Relaxed point defects in ErNbN2 (R-3m)

Each is one defect in a periodic cell, named by the atoms that it adds and removes. Nearby atoms may have rearranged, and its site needn't be the most stable one. Unless it was free, the lattice is the bulk crystal's, which may come from another functional.

One N vacancy (Er15N29Nb15), relaxed in r2SCAN:
59
Lattice="-4.8357 8.3757 0 8.0595 -0.9306 -5.3301 -8.0595 -0.9306 -5.3301" pbc="T T T"
Er -4.836 6.512 -10.515
N -1.613 4.657 -9.3
N -1.619 -0.934 -9.248
N 1.631 -0.927 -9.196
N -3.2 1.85 -9.245
N 0 1.854 -9.221
N -4.828 4.615 -9.194
Nb -3.09 0.004 -7.993
Nb -0.058 0.113 -8.036
Nb 3.155 0.124 -7.992
Nb -4.787 2.785 -7.984
Nb -1.726 2.862 -7.987
Nb -6.593 5.54 -8.016
Nb -3.079 5.517 -8.01
Nb -0.135 5.552 -7.984
N -4.828 0.958 -6.79
N -0.02 3.753 -6.781
N -1.629 0.93 -6.728
N 1.639 0.934 -6.696
N -6.457 3.723 -6.731
N -3.237 3.737 -6.695
N -8.063 6.512 -6.717
N -1.62 6.513 -6.725
Er -4.843 -0.917 -5.381
Er 4.841 -0.93 -5.36
Er -6.446 1.848 -5.357
Er -0.004 1.861 -5.369
Er 1.613 4.653 -5.355
Er 1.651 -0.921 -5.274
Er -3.21 1.857 -5.292
Er -4.842 4.616 -5.3
Er -1.632 4.644 -5.275
Er -8.036 4.653 -5.251
Er -6.474 7.447 -5.262
Er 3.216 1.862 -5.228
N 0.005 0.01 -4.019
N -4.84 2.784 -4.003
N 0.006 5.577 -3.994
N -3.214 -0.03 -3.874
N 3.221 -0.01 -3.857
N -1.601 2.785 -3.854
N 1.59 2.789 -3.877
N -3.229 5.569 -3.855
N -6.434 5.597 -3.847
Nb -1.455 0.838 -2.666
Nb 1.449 0.855 -2.655
Nb -6.302 3.622 -2.652
Nb -3.363 3.682 -2.659
Nb 0.038 3.844 -2.672
Nb -1.484 6.433 -2.661
Nb -4.853 6.665 -2.67
N 0.004 1.834 -1.395
N -3.257 1.876 -1.437
N -4.837 4.639 -1.39
N -1.586 4.664 -1.42
N -6.429 7.456 -1.404
N -3.252 7.454 -1.411
Er -1.614 2.792 -0.045
Er -3.221 5.584 -0.036
